Relaxed structures from a DFT study of these cases:
- PbTiO3 (P4mm)
- perovskite PbTiO3; stress-free
- 4H hexagonal PbTiO3; stress-free
- defect-pyrochlore PbTiO3; stress-free

They can include metastable forms, forms that only their symmetry keeps from distorting, and reference structures, such as a clean host or a free molecule. Many lattices were held, and may come from another functional. Learned potentials proposed many of the starting structures, and made any amorphous part.

A crystal, started in the perovskite structure (PbTiO3), relaxed in PBEsol with the lattice free:
{"group": "P4mm", "cell": {"a": 3.861, "c": 4.264}, "sites": [["O", "1b", 0.5, 0.5, 0.0437], ["O", "2c", 0, 0.5, 0.5452], ["Pb", "1a", 0, 0, 0.9167], ["Ti", "1b", 0.5, 0.5, 0.4566]]}

A crystal, started in the perovskite structure (PbTiO3), relaxed in r2SCAN+rVV10 with the lattice free:
{"group": "P4mm", "cell": {"a": 3.875, "c": 4.217}, "sites": [["O", "1b", 0.5, 0.5, 0.0406], ["O", "2c", 0, 0.5, 0.5437], ["Pb", "1a", 0, 0, 0.9208], ["Ti", "1b", 0.5, 0.5, 0.4586]]}

A crystal, started in the perovskite structure (PbTiO3), relaxed in LDA with the lattice free:
{"group": "P4mm", "cell": {"a": 3.859, "c": 4.054}, "sites": [["O", "1b", 0.5, 0.5, 0.0282], ["O", "2c", 0, 0.5, 0.539], ["Pb", "1a", 0, 0, 0.9339], ["Ti", "1b", 0.5, 0.5, 0.4673]]}

A crystal, started in the hexagonal perovskite structure (PbTiO3), loosely relaxed in PBEsol with the lattice free:
{"group": "Cc", "cell": {"a": 5.73, "b": 9.825, "c": 9.532, "beta": 92.93}, "sites": [["O", "4a", 0.2058, 0.4144, 0.7669], ["O", "4a", 0.2352, 0.2489, 0.0169], ["O", "4a", 0.2463, 0.2523, 0.5141], ["O", "4a", 0.2464, 0.0944, 0.2729], ["O", "4a", 0.4794, 0.312, 0.2625], ["O", "4a", 0.4835, 0.0013, 0.0181], ["Pb", "4a", 0.0232, 0.0154, 0.9332], ["Pb", "4a", 0.0499, 0.3149, 0.233], ["Ti", "4a", 0.014, 0.3247, 0.6083], ["Ti", "4a", 0.4992, 0.1493, 0.3956]]}

A crystal, started in the hexagonal perovskite structure (PbTiO3), relaxed in PBEsol with the lattice free:
{"group": "Cmc2_1", "cell": {"a": 5.437, "b": 10.96, "c": 9.819}, "sites": [["O", "4a", 0, 0.0068, 0.9724], ["O", "4a", 0, 0.3761, 0.715], ["O", "8b", 0.2284, 0.1494, 0.7394], ["O", "8b", 0.2491, 0.2504, 0.9852], ["Pb", "4a", 0, 0.1673, 0.3014], ["Pb", "4a", 0, 0.4423, 0.0801], ["Ti", "4a", 0, 0.1506, 0.8974], ["Ti", "4a", 0, 0.2394, 0.6232]]}

A crystal, started in the hexagonal perovskite structure (PbTiO3), loosely relaxed in r2SCAN+rVV10 with the lattice free:
{"group": "Cmc2_1", "cell": {"a": 5.532, "b": 10.212, "c": 9.62}, "sites": [["O", "4a", 0, 0.007, 0.4906], ["O", "4a", 0, 0.3463, 0.723], ["O", "8b", 0.2304, 0.1182, 0.7415], ["O", "8b", 0.2487, 0.2479, 0.9849], ["Pb", "4a", 0, 0.1806, 0.2851], ["Pb", "4a", 0, 0.4735, 0.0713], ["Ti", "4a", 0, 0.144, 0.8999], ["Ti", "4a", 0, 0.204, 0.616]]}

A crystal, started in the hexagonal perovskite structure (PbTiO3), loosely relaxed in LDA with the lattice free:
{"group": "Cmc2_1", "cell": {"a": 5.475, "b": 10.061, "c": 9.505}, "sites": [["O", "4a", 0, 0.009, 0.4925], ["O", "4a", 0, 0.3435, 0.7246], ["O", "8b", 0.2317, 0.1155, 0.7423], ["O", "8b", 0.2479, 0.2484, 0.9848], ["Pb", "4a", 0, 0.1814, 0.2831], ["Pb", "4a", 0, 0.4761, 0.0714], ["Ti", "4a", 0, 0.1435, 0.8989], ["Ti", "4a", 0, 0.2003, 0.6141]]}

A crystal, started in the pyrochlore structure (PbTiO3), relaxed in PBEsol with the lattice free:
{"group": "Cc", "cell": {"a": 9.582, "b": 10.913, "c": 7.19, "beta": 128.43}, "sites": [["O", "4a", 0.0549, 0.3659, 0.489], ["O", "4a", 0.0818, 0.1471, 0.9566], ["O", "4a", 0.1533, 0.1125, 0.646], ["O", "4a", 0.3197, 0.0536, 0.4803], ["O", "4a", 0.3228, 0.3056, 0.9869], ["O", "4a", 0.4878, 0.1229, 0.3221], ["Pb", "4a", 0.009, 0.0258, 0.2507], ["Pb", "4a", 0.2889, 0.2613, 0.294], ["Ti", "4a", 0.1016, 0.2629, 0.7379], ["Ti", "4a", 0.3832, 0.0282, 0.7932]]}

A crystal, started in the pyrochlore structure (PbTiO3), loosely relaxed in r2SCAN+rVV10 with the lattice free:
{"group": "Cc", "cell": {"a": 9.508, "b": 10.912, "c": 7.192, "beta": 128.47}, "sites": [["O", "4a", 0.0587, 0.3661, 0.4896], ["O", "4a", 0.082, 0.1459, 0.9568], ["O", "4a", 0.1535, 0.1119, 0.6459], ["O", "4a", 0.32, 0.0535, 0.4802], ["O", "4a", 0.3244, 0.3045, 0.987], ["O", "4a", 0.4885, 0.1238, 0.3228], ["Pb", "4a", 0.0052, 0.0269, 0.2531], ["Pb", "4a", 0.2848, 0.2617, 0.2919], ["Ti", "4a", 0.1011, 0.2623, 0.7355], ["Ti", "4a", 0.3848, 0.0279, 0.7936]]}

A crystal, started in the pyrochlore structure (PbTiO3), loosely relaxed in LDA with the lattice free:
{"group": "Cc", "cell": {"a": 9.425, "b": 10.846, "c": 7.114, "beta": 128.83}, "sites": [["O", "4a", 0.0585, 0.3663, 0.4908], ["O", "4a", 0.0837, 0.145, 0.9597], ["O", "4a", 0.1513, 0.1118, 0.6432], ["O", "4a", 0.3189, 0.0532, 0.479], ["O", "4a", 0.327, 0.3031, 0.9926], ["O", "4a", 0.4918, 0.1239, 0.328], ["Pb", "4a", 0.0025, 0.0248, 0.2435], ["Pb", "4a", 0.2863, 0.2616, 0.2944], ["Ti", "4a", 0.0992, 0.2617, 0.7335], ["Ti", "4a", 0.3837, 0.0269, 0.7917]]}
